Relaxed point defects in K2P3 (Fmmm)

Each is one defect in a periodic cell, named by the atoms that it adds and removes. Nearby atoms may have rearranged, and its site needn't be the most stable one. Unless it was free, the lattice is the bulk crystal's, which may come from another functional.

One P vacancy (K20P29, charge +1, atomic moments summing to 0.9 μB), loosely relaxed in r2SCAN+rVV10:
49
Lattice="-8.5254 -4.6415 -7.0671 -8.5254 -4.6415 7.0671 -4.2627 9.2829 -7.0671" pbc="T T T"
K -14.951 2.297 -10.589
K -10.658 2.296 -10.617
P -12.169 4.626 -8.617
P -15.259 -0.015 -8.133
P -10.369 0.004 -8.134
K -8.541 -2.538 -7.068
K -12.806 -2.097 -7.051
K -8.533 2.533 -7.054
K -8.512 6.752 -7.064
K -12.831 1.865 -7.034
P -11.133 4.696 -6.702
P -10.922 -4.635 -5.97
P -18.965 0 -5.977
P -15.253 -0.02 -5.978
P -10.377 -0.002 -5.981
P -6.659 -0.001 -5.992
P -6.173 4.629 -5.991
P -12.62 4.523 -5.135
P -12.786 -4.655 -4.892
P -17.108 0.019 -4.889
P -8.515 -0.012 -4.9
P -4.321 4.643 -4.897
K -14.907 2.354 -3.557
K -14.935 -2.33 -3.541
K -10.684 -2.313 -3.521
K -6.382 -2.298 -3.543
K -10.658 2.294 -3.519
K -6.403 2.309 -3.516
P -17.045 -4.638 -2.17
P -12.847 -0.007 -2.172
P -4.25 -0.002 -2.156
P -8.589 4.631 -2.157
P -15.192 -4.65 -1.074
P -10.042 -4.685 -1.122
P -14.698 -0.003 -1.075
P -10.996 0.007 -1.075
P -6.105 -0.013 -1.064
P -2.4 0.016 -1.057
P -10.439 4.651 -1.059
K -12.781 -6.721 -0.007
K -12.8 -2.555 -0.005
K -8.581 -1.875 0.032
K -8.563 2.088 0.01
K -12.826 2.543 -0.007
P -10.305 -4.537 1.019
P -10.996 0.013 1.077
P -6.117 -0.008 1.087
K -6.435 -2.353 3.51
K -10.68 -2.309 3.533

One P vacancy (K20P29, charge +3), loosely relaxed in r2SCAN+rVV10:
49
Lattice="-8.5254 -4.6415 -7.0671 -8.5254 -4.6415 7.0671 -4.2627 9.2829 -7.0671" pbc="T T T"
K -10.593 2.264 -10.671
K -14.968 2.258 -10.626
P -11.724 4.63 -8.316
P -15.241 0.027 -8.127
P -10.346 0.079 -8.119
K -8.528 -2.538 -7.063
K -8.463 6.736 -7.06
K -12.788 -2.089 -7.043
K -12.792 1.786 -6.972
K -8.491 2.565 -7.033
P -11.067 4.665 -6.291
P -10.884 -4.656 -5.968
P -18.951 0.01 -5.97
P -15.258 0.049 -5.977
P -10.329 0.042 -5.975
P -6.656 0.009 -5.982
P -6.131 4.624 -5.983
P -12.781 4.642 -5.042
P -12.741 -4.663 -4.88
P -17.097 0.02 -4.876
P -8.49 0.024 -4.863
P -4.294 4.613 -4.871
K -14.92 -2.324 -3.553
K -10.715 -2.272 -3.603
K -6.346 -2.265 -3.557
K -14.95 2.277 -3.481
K -6.391 2.32 -3.463
K -10.601 2.258 -3.435
P -12.817 -0.043 -2.155
P -17.021 -4.604 -2.147
P -4.205 -0.028 -2.145
P -8.58 4.666 -2.144
P -9.598 -4.641 -1.238
P -15.169 -4.616 -1.053
P -10.968 -0.08 -1.058
P -14.665 -0.026 -1.055
P -6.066 -0.03 -1.058
P -2.367 0.012 -1.046
P -10.421 4.629 -1.049
K -12.846 -6.737 0.005
K -12.82 -2.572 0.031
K -8.523 2.085 0.021
K -12.784 2.535 0.004
K -8.519 -1.791 0.083
P -10.243 -4.664 0.792
P -10.981 -0.053 1.087
P -6.058 -0.052 1.092
K -10.71 -2.263 3.633
K -6.363 -2.272 3.586

One P vacancy (K20P29, charge -1), relaxed in r2SCAN+rVV10:
49
Lattice="-8.5254 -4.6415 -7.0671 -8.5254 -4.6415 7.0671 -4.2627 9.2829 -7.0671" pbc="T T T"
K -14.968 2.335 -10.619
K -10.778 2.389 -10.604
P -10.405 0.037 -8.152
P -15.144 0.029 -8.059
K -12.638 2.297 -7.165
K -8.551 -2.561 -7.082
K -12.805 -2.097 -7.113
K -8.571 2.588 -6.985
K -8.574 6.688 -7.028
P -10.967 -4.653 -6.063
P -18.891 0.01 -5.988
P -10.418 -0.02 -6.001
P -6.702 0 -5.982
P -6.102 4.625 -5.975
P -15.161 0.034 -5.912
P -10.748 4.644 -5.737
P -12.81 -4.624 -4.951
P -17.049 0.009 -4.862
P -8.565 -0.016 -4.907
P -12.694 4.647 -4.882
P -4.233 4.601 -4.906
K -10.705 -2.367 -3.551
K -14.868 2.378 -3.554
K -6.533 -2.408 -3.547
K -14.913 -2.326 -3.527
K -10.661 2.332 -3.502
K -6.413 2.33 -3.526
P -8.692 -4.656 -2.45
P -17.067 -4.591 -2.164
P -4.337 -0.053 -2.219
P -12.788 -0.001 -2.148
P -8.455 4.649 -2.114
P -15.219 -4.621 -1.063
P -10.386 -4.648 -1.148
P -14.645 -0.01 -1.058
P -10.92 -0.029 -1.072
P -6.176 -0.039 -1.098
P -2.475 -0.015 -1.139
P -10.335 4.65 -1.066
K -8.38 -2.301 -0.112
K -12.758 -6.695 0.045
K -12.764 -2.593 0.003
K -8.521 2.096 0.038
K -12.788 2.549 0.022
P -10.249 -4.638 1.006
P -10.898 -0.039 1.075
P -6.152 0.008 1.056
K -10.602 -2.371 3.5
K -6.376 -2.321 3.559

One P vacancy (K20P29, charge +2, atomic moments summing to 0.4 μB), loosely relaxed in r2SCAN+rVV10:
49
Lattice="-8.5254 -4.6415 -7.0671 -8.5254 -4.6415 7.0671 -4.2627 9.2829 -7.0671" pbc="T T T"
K -10.601 2.257 -10.656
K -14.962 2.259 -10.622
P -11.748 4.626 -8.326
P -15.236 0.026 -8.119
P -10.347 0.06 -8.119
K -8.527 -2.536 -7.064
K -12.783 -2.095 -7.053
K -8.485 2.546 -7.038
K -8.474 6.745 -7.044
K -12.801 1.817 -6.938
P -11.033 4.635 -6.321
P -10.885 -4.647 -5.961
P -18.95 0.002 -5.961
P -15.256 0.016 -5.968
P -10.34 0.03 -5.973
P -6.65 0.002 -5.979
P -6.134 4.631 -5.98
P -12.781 4.641 -5.03
P -12.737 -4.657 -4.868
P -17.1 0.013 -4.864
P -8.493 0.02 -4.87
P -4.29 4.618 -4.874
K -10.708 -2.263 -3.589
K -6.351 -2.268 -3.551
K -14.919 -2.323 -3.545
K -14.923 2.304 -3.496
K -10.63 2.294 -3.466
K -6.391 2.32 -3.47
P -17.025 -4.615 -2.158
P -12.813 -0.032 -2.162
P -4.214 -0.029 -2.141
P -8.57 4.667 -2.138
P -9.592 -4.638 -1.259
P -15.178 -4.627 -1.053
P -10.964 -0.06 -1.058
P -14.658 -0.014 -1.054
P -6.072 -0.028 -1.052
P -2.368 0.003 -1.041
P -10.42 4.636 -1.042
K -12.835 -6.747 0.021
K -12.824 -2.552 0.024
K -8.528 2.092 0.01
K -12.784 2.533 0.003
K -8.51 -1.823 0.116
P -10.271 -4.635 0.756
P -10.97 -0.039 1.088
P -6.059 -0.019 1.099
K -10.68 -2.299 3.603
K -6.39 -2.304 3.572

One interstitial K atom (K21P30, charge +1), loosely relaxed in r2SCAN+rVV10:
51
Lattice="-8.5254 -4.6415 -7.0671 -8.5254 -4.6415 7.0671 -4.2627 9.2829 -7.0671" pbc="T T T"
K -14.9 2.335 -10.554
K -10.65 2.342 -10.589
P -12.784 4.624 -9.161
P -15.159 -0.016 -8.158
P -10.359 0.06 -8.127
P -10.912 4.684 -8.107
K -12.776 -2.064 -7.065
K -12.752 2.099 -7.03
K -8.538 2.547 -6.999
K -8.532 6.752 -6.999
P -18.868 -0.023 -6.053
P -10.959 -4.624 -5.977
P -10.33 -0.195 -5.984
P -6.681 -0.197 -6.003
P -15.162 0.041 -6.015
P -10.93 4.654 -5.957
P -6.166 4.675 -5.929
P -12.808 -4.657 -4.884
P -17.023 -0.02 -4.944
P -8.5 0.06 -4.876
P -4.287 4.664 -4.878
K -8.497 -3.09 -4.819
K -14.999 -2.266 -3.529
K -10.65 2.29 -3.545
K -6.397 2.311 -3.538
K -14.841 2.358 -3.54
K -11.109 -2.259 -3.373
K -5.901 -2.276 -3.392
P -17.045 -4.567 -2.186
P -8.474 4.644 -2.201
P -12.874 0.087 -2.115
P -4.231 0.127 -2.128
P -15.193 -4.574 -1.081
P -2.389 -0.062 -1.054
P -6.098 0.015 -1.066
P -10.337 4.583 -1.134
P -10.395 -4.6 -1.041
P -14.714 0.01 -1.012
P -11 0.02 -1.05
K -17.014 -7.268 -0.724
K -12.762 -6.737 -0.053
K -8.536 -2.041 -0.022
K -8.526 2.077 -0.031
K -12.799 2.538 0.026
K -12.848 -2.534 0.086
P -10.388 -4.614 1.106
P -10.958 0.036 1.095
P -6.122 0.078 1.077
P -8.528 -4.563 2.189
K -6.311 -2.281 3.485
K -10.714 -2.246 3.483

One interstitial P atom (K20P31, charge +1), loosely relaxed in r2SCAN+rVV10:
51
Lattice="-8.5254 -4.6415 -7.0671 -8.5254 -4.6415 7.0671 -4.2627 9.2829 -7.0671" pbc="T T T"
K -14.975 2.245 -10.636
K -10.773 2.299 -10.636
P -12.919 4.565 -9.203
P -10.252 -0.097 -8.184
P -11.022 4.558 -8.205
P -15.191 -0.004 -8.076
K -8.493 2.797 -7.439
K -8.549 6.685 -7.226
K -12.792 -2.149 -7.054
K -8.546 -2.65 -6.981
K -12.818 2.041 -7.049
P -6.524 -0.026 -6.164
P -10.247 0.357 -6.05
P -10.912 4.619 -6.06
P -6.108 4.615 -6.052
P -11.006 -4.695 -6.034
P -15.187 -0.052 -5.935
P -18.906 -0.043 -5.939
P -8.275 0.719 -5.124
P -12.906 -4.831 -5.033
P -12.708 4.547 -4.884
P -4.281 4.668 -4.921
P -17.049 -0.035 -4.846
P -9.514 -0.866 -4.433
K -14.887 -2.334 -3.672
K -6.526 -2.376 -3.553
K -14.889 2.279 -3.514
K -10.631 2.342 -3.444
K -6.233 2.502 -3.429
K -11.25 -2.905 -3.165
P -16.933 -4.692 -2.219
P -12.683 -0.081 -2.196
P -4.271 0.031 -2.245
P -8.515 4.635 -2.101
P -15.107 -4.638 -1.226
P -6.155 -0.039 -1.206
P -14.547 -0.049 -1.134
P -2.436 -0.033 -1.113
P -10.864 -0.051 -1.046
P -10.37 4.679 -1.018
P -10.435 -4.857 -0.936
K -8.561 -2.166 -0.049
K -8.546 2.072 0.001
K -12.788 2.53 -0.039
K -12.746 -6.806 0.105
K -12.7 -2.536 0.109
P -6.217 -0.051 0.942
P -10.928 -0.009 1.101
P -10.35 -4.673 1.191
K -6.329 -2.458 3.447
K -10.63 -2.371 3.496

One interstitial P atom (K20P31, charge +3), relaxed in r2SCAN+rVV10:
51
Lattice="-8.5254 -4.6415 -7.0671 -8.5254 -4.6415 7.0671 -4.2627 9.2829 -7.0671" pbc="T T T"
K -14.837 2.43 -10.643
K -10.678 2.404 -10.599
P -12.747 4.578 -9.118
P -10.176 -0.014 -8.161
P -15.172 -0.078 -8.057
P -10.917 4.625 -8.003
K -12.73 -2.105 -7.072
K -8.5 2.674 -7.094
K -12.769 2.116 -6.974
K -8.57 6.706 -7.017
P -10.929 -4.61 -6.103
P -10.303 0.102 -6.073
P -15.174 -0.017 -5.956
P -18.857 0.37 -6.004
P -6.147 4.578 -6.02
P -10.906 4.565 -5.861
P -6.668 -0.154 -5.669
P -12.727 -4.614 -4.928
P -17.048 0.096 -4.866
P -4.322 4.741 -4.897
P -8.635 0.133 -4.782
K -10.533 -2.377 -3.571
K -14.803 -2.318 -3.518
K -14.912 2.311 -3.498
K -6.467 2.427 -3.488
K -10.726 2.327 -3.44
K -6.414 -2.377 -3.206
P -12.75 -0.043 -2.153
P -4.47 0.057 -2.183
P -16.78 -4.69 -2.055
P -8.444 4.789 -2.092
P -2.622 -0.204 -1.15
P -14.63 -0.028 -1.098
P -10.318 4.529 -1.058
P -10.319 -4.53 -0.975
P -10.921 0.014 -1.036
P -6.255 0.064 -0.998
P -15.113 -5.147 -0.773
K -12.454 -6.655 0.043
K -12.761 -2.554 -0.015
K -12.832 2.565 0.004
K -8.516 -2.044 0.144
K -8.562 2.034 0.077
P -15.613 -6.89 0.667
P -10.971 0.068 1.105
P -6.112 0.129 1.141
P -10.341 -4.614 1.173
P -8.499 -4.56 2.285
K -11.061 -2.305 3.39
K -6.112 -2.302 3.385
K -8.725 -3.17 5.361

One interstitial P atom (K20P31, charge -1), loosely relaxed in r2SCAN+rVV10:
51
Lattice="-8.5254 -4.6415 -7.0671 -8.5254 -4.6415 7.0671 -4.2627 9.2829 -7.0671" pbc="T T T"
K -14.922 2.33 -10.618
K -10.635 2.305 -10.586
P -12.786 4.197 -8.929
P -15.096 0.016 -8.122
P -10.378 0.016 -8.095
P -10.92 4.748 -7.961
K -12.804 -2.098 -7.102
K -8.544 2.569 -7.052
K -8.542 6.767 -7.06
K -8.513 -2.585 -6.953
K -12.778 2.02 -6.76
P -10.973 -4.615 -6.14
P -18.863 0.011 -6.141
P -15.194 -0.024 -5.961
P -6.649 -0.002 -5.98
P -6.128 4.651 -5.984
P -10.352 -0.025 -5.946
P -10.91 4.583 -5.808
P -12.774 -4.616 -4.959
P -17.08 -0.014 -4.934
P -8.492 0.065 -4.877
P -4.275 4.585 -4.897
P -8.526 -4.607 -3.878
K -14.924 -2.32 -3.532
K -10.689 -2.325 -3.498
K -6.382 -2.341 -3.53
K -14.985 2.282 -3.481
K -10.617 2.304 -3.463
K -6.393 2.332 -3.538
P -4.41 0.008 -2.251
P -8.37 4.659 -2.232
P -17.056 -4.676 -2.13
P -12.787 0.044 -2.146
P -2.528 0.009 -1.211
P -10.261 4.675 -1.212
P -15.19 -4.618 -1.062
P -14.647 0 -1.065
P -10.934 0.003 -1.052
P -6.206 -0.002 -1.068
P -10.384 -4.528 -0.89
K -12.733 -6.731 0.001
K -12.802 -2.542 0.018
K -8.516 2.115 -0.031
K -8.527 -2.093 0.073
K -12.79 2.614 0.14
P -10.941 0.006 1.095
P -6.145 0.025 1.093
P -10.39 -4.7 1.262
P -8.517 -4.573 2.317
K -10.678 -2.286 3.572
K -6.336 -2.262 3.561

One interstitial P atom (K20P31, charge -3), loosely relaxed in r2SCAN+rVV10:
51
Lattice="-8.5254 -4.6415 -7.0671 -8.5254 -4.6415 7.0671 -4.2627 9.2829 -7.0671" pbc="T T T"
K -14.908 2.241 -10.572
K -10.625 2.198 -10.647
P -12.825 4.434 -9.253
P -10.38 0.228 -8.263
P -15.161 -0.113 -8.159
P -10.988 4.743 -8.19
K -8.548 2.676 -7.418
K -8.52 -2.655 -7.119
K -12.679 -2.153 -7.061
K -12.7 1.995 -7.058
K -8.542 6.701 -7.015
P -10.343 -0.28 -6.096
P -6.675 -0.323 -6.117
P -10.829 -4.755 -5.983
P -18.874 -0.074 -6.028
P -15.167 0.002 -6.008
P -10.963 4.586 -6.042
P -6.215 4.589 -6.029
P -8.486 0.574 -5.206
P -17.026 -0.228 -4.947
P -12.619 -4.753 -4.803
P -4.423 4.635 -4.842
K -6.381 -2.363 -3.599
K -10.635 -2.345 -3.566
K -6.361 2.246 -3.579
K -14.927 2.288 -3.561
K -10.65 2.268 -3.632
K -14.89 -2.393 -3.55
P -8.498 -0.045 -3.168
P -17.067 -5.058 -2.256
P -12.793 -0.068 -2.168
P -8.491 4.709 -2.176
P -4.259 -0.063 -2.124
P -15.216 -4.424 -1.208
P -10.416 -4.64 -1.099
P -2.381 -0.139 -1.08
P -14.652 0.121 -1.12
P -10.341 4.477 -1.108
P -11 -0.041 -0.971
P -6.053 -0.064 -0.932
K -8.567 -2.055 -0.161
K -8.493 1.933 -0.219
K -12.839 -6.761 -0.04
K -12.919 -2.628 0.011
K -12.761 2.477 0.027
P -10.405 -4.772 1.048
P -11.079 -0.152 1.172
P -5.971 -0.024 1.213
P -8.55 -4.538 2.115
K -10.708 -2.353 3.597
K -6.398 -2.332 3.574

One interstitial P atom (K20P31, charge +2, atomic moments summing to 0.5 μB), loosely relaxed in r2SCAN+rVV10:
51
Lattice="-8.5254 -4.6415 -7.0671 -8.5254 -4.6415 7.0671 -4.2627 9.2829 -7.0671" pbc="T T T"
K -14.801 2.44 -10.647
K -10.659 2.367 -10.579
P -12.736 4.603 -9.115
P -10.215 -0.097 -8.166
P -15.112 -0.047 -8.05
P -10.913 4.626 -7.99
K -12.708 -2.103 -7.055
K -8.504 2.635 -7.101
K -12.774 2.125 -6.974
K -8.573 6.705 -6.973
P -18.932 0.302 -6.208
P -10.917 -4.609 -6.078
P -7.155 -2.25 -6.149
P -10.357 0.136 -6.06
P -6.149 4.605 -6.022
P -15.208 0.008 -5.941
P -10.938 4.617 -5.846
P -6.708 0.026 -5.589
P -17.158 0.025 -4.963
P -12.732 -4.612 -4.92
P -4.309 4.726 -4.915
P -8.671 0.27 -4.771
K -10.471 -2.341 -3.61
K -14.85 -2.318 -3.536
K -14.956 2.29 -3.533
K -10.793 2.316 -3.487
K -6.381 2.44 -3.467
K -6.316 -2.398 -3.183
P -12.763 -0.055 -2.171
P -4.411 0.056 -2.165
P -8.311 4.785 -2.201
P -16.756 -4.719 -1.997
P -10.227 4.555 -1.252
P -2.577 -0.256 -1.125
P -14.636 -0.027 -1.108
P -10.928 -0.005 -1.058
P -10.338 -4.545 -1.006
P -6.22 0.04 -1.013
P -15.198 -5.273 -0.625
K -12.495 -6.694 0.035
K -12.807 -2.577 -0.019
K -8.562 2.062 -0.007
K -12.796 2.544 -0.021
K -8.524 -2.043 0.118
P -10.366 -4.607 1.147
P -10.958 0.049 1.092
P -6.108 0.138 1.128
P -8.543 -4.543 2.291
K -10.96 -2.293 3.429
K -6.146 -2.258 3.428
K -8.699 -3.145 5.531

One interstitial P atom (K20P31, charge -2, atomic moments summing to 0.5 μB), loosely relaxed in r2SCAN+rVV10:
51
Lattice="-8.5254 -4.6415 -7.0671 -8.5254 -4.6415 7.0671 -4.2627 9.2829 -7.0671" pbc="T T T"
K -10.663 2.238 -10.653
K -14.908 2.248 -10.581
P -12.819 4.473 -9.253
P -10.403 0.121 -8.286
P -15.174 -0.087 -8.153
P -10.97 4.687 -8.187
K -8.539 2.607 -7.426
K -8.513 -2.607 -7.131
K -12.725 -2.163 -7.07
K -12.733 2.012 -7.055
K -8.521 6.698 -7.022
P -10.376 -0.234 -6.121
P -6.667 -0.249 -6.131
P -10.83 -4.723 -5.989
P -18.894 -0.07 -6.019
P -15.176 -0.025 -6.003
P -10.935 4.579 -6.038
P -6.209 4.577 -6.02
P -8.513 0.533 -5.201
P -17.039 -0.168 -4.934
P -12.627 -4.726 -4.808
P -4.417 4.606 -4.829
K -14.876 -2.374 -3.569
K -6.364 -2.359 -3.584
K -10.653 -2.347 -3.558
K -14.923 2.281 -3.554
K -10.675 2.275 -3.592
K -6.373 2.254 -3.556
P -8.513 -0.062 -3.199
P -17.059 -4.918 -2.298
P -8.503 4.685 -2.172
P -12.783 -0.056 -2.139
P -4.249 -0.068 -2.109
P -15.185 -4.517 -1.228
P -10.403 -4.661 -1.091
P -2.357 -0.103 -1.085
P -14.664 0.045 -1.115
P -10.36 4.532 -1.099
P -10.988 -0.054 -0.951
P -6.051 -0.07 -0.931
K -8.546 -2.071 -0.152
K -8.505 1.953 -0.198
K -12.806 -6.776 -0.024
K -12.879 -2.616 0.013
K -12.778 2.468 0.028
P -10.39 -4.739 1.058
P -11.07 -0.118 1.186
P -5.977 -0.042 1.207
P -8.525 -4.582 2.12
K -10.705 -2.389 3.546
K -6.389 -2.368 3.538

K in place of one P atom (K21P29, charge +2, atomic moments summing to 0.9 μB), loosely relaxed in r2SCAN+rVV10:
50
Lattice="-8.5254 -4.6415 -7.0671 -8.5254 -4.6415 7.0671 -4.2627 9.2829 -7.0671" pbc="T T T"
K -11.052 2.148 -10.787
K -15.044 2.29 -10.599
K -9.078 3.831 -9.086
P -12.128 4.699 -8.574
P -15.293 0.017 -8.167
P -10.405 0.183 -8.051
K -8.578 -2.484 -7.122
K -12.795 -2.073 -7.068
K -12.895 1.892 -6.95
K -8.503 6.833 -6.955
P -11.121 4.581 -6.651
K -8.472 2.485 -6.44
P -10.902 -4.604 -5.964
P -19.014 -0.029 -6.004
P -15.287 -0.048 -6.017
P -6.208 4.686 -6.004
P -10.412 0.026 -5.9
P -6.696 -0.03 -5.924
P -17.143 0.059 -4.953
P -12.769 -4.619 -4.89
P -4.358 4.515 -4.947
P -8.553 -0.166 -4.824
K -14.812 -2.347 -3.616
K -6.412 -2.247 -3.565
K -14.944 2.398 -3.574
K -10.696 -2.338 -3.515
K -10.769 2.345 -3.483
K -6.369 2.283 -3.437
P -12.903 0.039 -2.214
P -8.633 4.61 -2.17
P -17.088 -4.274 -2.07
P -4.241 -0.018 -2.139
P -10.003 -4.661 -1.157
P -14.726 -0.007 -1.081
P -11.051 -0.033 -1.128
P -6.096 -0.012 -1.051
P -2.391 0.042 -1.05
P -10.488 4.698 -1.084
P -15.24 -4.545 -1.003
K -12.864 2.547 -0.051
K -12.822 -6.712 -0.02
K -12.811 -2.593 -0.037
K -8.579 -1.84 0.001
K -8.597 2.074 -0.002
P -10.291 -4.661 0.986
P -11.046 -0.032 1.014
P -6.105 0.011 1.094
P -8.361 -4.465 1.946
K -10.651 -2.257 3.56
K -6.465 -2.191 3.595

K in place of one P atom (K21P29, charge +4), loosely relaxed in r2SCAN+rVV10:
50
Lattice="-8.5254 -4.6415 -7.0671 -8.5254 -4.6415 7.0671 -4.2627 9.2829 -7.0671" pbc="T T T"
K -12.793 4.516 -11.167
K -15.247 2.144 -10.578
K -10.306 2.13 -10.64
P -11.745 4.65 -8.197
P -15.254 -0.017 -8.091
P -10.288 0.063 -8.068
K -8.498 -2.52 -7.121
K -12.783 -2.064 -7.009
K -12.769 1.782 -6.987
K -8.494 6.748 -7.047
K -8.477 2.545 -6.904
P -11.063 4.685 -6.186
P -18.883 0.009 -5.962
P -15.215 0.047 -5.953
P -10.943 -4.647 -5.942
P -10.307 0.011 -5.932
P -6.622 -0.018 -5.895
P -6.157 4.674 -5.902
P -12.789 -4.656 -4.836
P -8.478 -0.112 -4.806
P -17.045 0.018 -4.843
P -4.302 4.793 -4.815
K -10.946 -2.153 -3.56
K -14.909 -2.323 -3.489
K -6.092 -2.152 -3.511
K -14.91 2.297 -3.458
K -10.592 2.219 -3.426
K -6.381 2.323 -3.438
P -16.95 -4.602 -2.074
P -12.877 -0.048 -2.09
P -4.192 0.041 -2.1
P -8.589 4.593 -2.116
P -9.637 -4.632 -1.146
P -15.117 -4.623 -0.962
P -11.017 -0.05 -1.012
P -14.706 -0.006 -0.97
P -6.058 0.014 -1.02
P -2.359 0.044 -1.009
P -10.423 4.607 -1.029
K -12.805 2.53 -0.09
K -12.813 -6.746 0.009
K -8.523 2.065 0.039
K -8.548 -1.771 0.08
K -12.83 -2.531 0.157
P -10.258 -4.668 0.885
P -11 0.001 1.125
P -6.092 -0.049 1.118
P -8.528 -4.635 2.112
K -6.416 -2.291 3.608
K -10.728 -2.205 3.658

K in place of one P atom (K21P29, charge +3, atomic moments summing to 0.4 μB), loosely relaxed in r2SCAN+rVV10:
50
Lattice="-8.5254 -4.6415 -7.0671 -8.5254 -4.6415 7.0671 -4.2627 9.2829 -7.0671" pbc="T T T"
K -12.79 4.435 -11.151
K -15.252 2.124 -10.588
K -10.314 2.112 -10.644
P -11.728 4.639 -8.199
P -15.253 0.006 -8.068
P -10.304 0.043 -8.08
K -8.507 -2.515 -7.117
K -12.779 -2.067 -7.023
K -8.507 6.764 -7.029
K -12.785 1.803 -6.924
K -8.471 2.536 -6.947
P -11.041 4.634 -6.194
P -10.932 -4.618 -5.952
P -18.894 -0.014 -5.945
P -15.222 -0.012 -5.925
P -10.319 0.029 -5.94
P -6.62 -0.005 -5.911
P -6.163 4.664 -5.924
P -12.768 -4.653 -4.837
P -8.479 -0.092 -4.829
P -17.063 0.028 -4.823
P -4.305 4.807 -4.841
K -10.907 -2.137 -3.567
K -14.905 -2.326 -3.489
K -6.141 -2.149 -3.509
K -14.899 2.316 -3.475
K -10.616 2.263 -3.447
K -6.387 2.332 -3.443
P -16.958 -4.61 -2.084
P -12.865 -0.056 -2.102
P -4.213 0.046 -2.098
P -8.586 4.59 -2.083
P -9.587 -4.629 -1.134
P -15.118 -4.64 -0.982
P -14.701 0.013 -0.996
P -11.001 -0.025 -1.021
P -6.065 0.006 -1.003
P -2.361 0.02 -1.025
P -10.44 4.643 -1.018
K -12.802 2.529 -0.107
K -8.532 2.075 0.036
K -12.805 -6.755 0.054
K -12.831 -2.52 0.13
K -8.53 -1.794 0.144
P -10.272 -4.622 0.872
P -10.991 -0.009 1.12
P -6.094 0.009 1.141
P -8.526 -4.631 2.16
K -6.425 -2.306 3.599
K -10.7 -2.247 3.626

K in place of one P atom (K21P29, charge +1, atomic moments summing to 0.5 μB), loosely relaxed in r2SCAN+rVV10:
50
Lattice="-8.5254 -4.6415 -7.0671 -8.5254 -4.6415 7.0671 -4.2627 9.2829 -7.0671" pbc="T T T"
K -11.079 2.178 -10.744
K -15.037 2.31 -10.577
K -9.126 3.896 -9.045
P -12.111 4.816 -8.561
P -15.297 -0.008 -8.166
P -10.399 0.089 -8.055
K -8.562 -2.506 -7.133
K -12.778 -2.08 -7.062
K -12.883 1.881 -7.011
K -8.586 6.809 -6.915
P -11.126 4.398 -6.584
K -8.497 2.468 -6.449
P -10.91 -4.623 -5.955
P -15.28 -0.075 -6.018
P -19.008 -0.033 -6
P -6.219 4.681 -6.011
P -10.406 -0.021 -5.903
P -6.687 -0.026 -5.924
P -4.361 4.532 -4.959
P -12.773 -4.602 -4.874
P -17.133 0.05 -4.95
P -8.545 -0.194 -4.831
K -14.823 -2.334 -3.589
K -14.924 2.437 -3.606
K -10.872 2.467 -3.615
K -10.609 -2.394 -3.464
K -6.42 -2.253 -3.537
K -6.365 2.281 -3.454
P -12.91 0.056 -2.222
P -8.634 4.596 -2.177
P -17.088 -4.263 -2.065
P -4.244 -0.018 -2.127
P -9.991 -4.717 -1.128
P -14.736 -0.001 -1.089
P -11.052 0.009 -1.147
P -10.483 4.697 -1.081
P -15.236 -4.561 -1.006
P -6.097 0.021 -1.04
P -2.393 0.016 -1.041
K -12.872 2.55 -0.053
K -12.796 -6.71 -0.021
K -12.765 -2.615 -0.04
K -8.588 -1.834 -0.016
K -8.612 2.071 -0.017
P -10.272 -4.744 1
P -11.051 -0.002 0.999
P -6.106 0.054 1.105
P -8.359 -4.235 1.966
K -10.589 -2.303 3.494
K -6.472 -2.199 3.571

P in place of one K atom (K19P31, charge +2), relaxed in r2SCAN+rVV10:
50
Lattice="-8.5254 -4.6415 -7.0671 -8.5254 -4.6415 7.0671 -4.2627 9.2829 -7.0671" pbc="T T T"
K -10.703 2.292 -10.678
K -14.901 2.21 -10.627
P -12.833 4.458 -9.215
P -15.248 0.005 -8.125
P -10.383 0.045 -8.139
P -10.982 4.462 -8.12
K -8.567 6.597 -7.251
K -8.489 2.582 -7.123
K -8.523 -2.565 -7.019
K -12.78 -1.938 -6.988
K -12.858 1.981 -6.988
P -6.092 4.635 -6.09
P -10.97 -4.652 -6.046
P -15.28 -0.06 -6
P -18.964 0.025 -5.985
P -6.662 -0.002 -6.046
P -10.338 0.071 -6.026
P -10.966 4.498 -6.015
P -12.752 -4.674 -4.987
P -4.247 4.592 -4.975
P -17.125 -0.022 -4.882
P -8.497 0.042 -4.911
P -12.802 4.576 -4.869
K -14.949 -2.368 -3.579
K -6.47 2.403 -3.624
K -10.366 -2.367 -3.526
K -15.086 2.241 -3.531
K -10.657 2.29 -3.488
P -5.72 -1.182 -2.663
P -12.74 -0.111 -2.257
P -17.071 -4.633 -2.21
P -4.265 0.368 -2.238
P -8.574 4.695 -2.165
P -14.593 -0.071 -1.157
P -15.22 -4.664 -1.086
P -10.903 -0.114 -1.13
P -2.423 -0.079 -1.115
P -6.155 0.294 -1.14
P -10.403 -4.756 -1.013
P -10.42 4.677 -1.044
K -8.462 -2.161 -0.127
K -12.758 2.491 -0.097
K -12.779 -2.607 -0.04
K -8.62 2.085 0.012
K -12.847 -6.739 0.108
P -10.915 -0.084 1.005
P -6.085 -0.14 1.02
P -10.405 -4.672 1.099
K -6.434 -2.378 3.514
K -10.564 -2.257 3.48
